Relaxed crystal structures

Nb2C (Pnma), relaxed in LDA:
{"group": "Pnma", "cell": {"a": 10.807, "b": 3.057, "c": 4.918}, "sites": [["Nb", "4c", 0.0451, 0.25, 0.2463], ["Nb", "4c", 0.2039, 0.25, 0.736], ["C", "4c", 0.3753, 0.25, 0.4914]]}
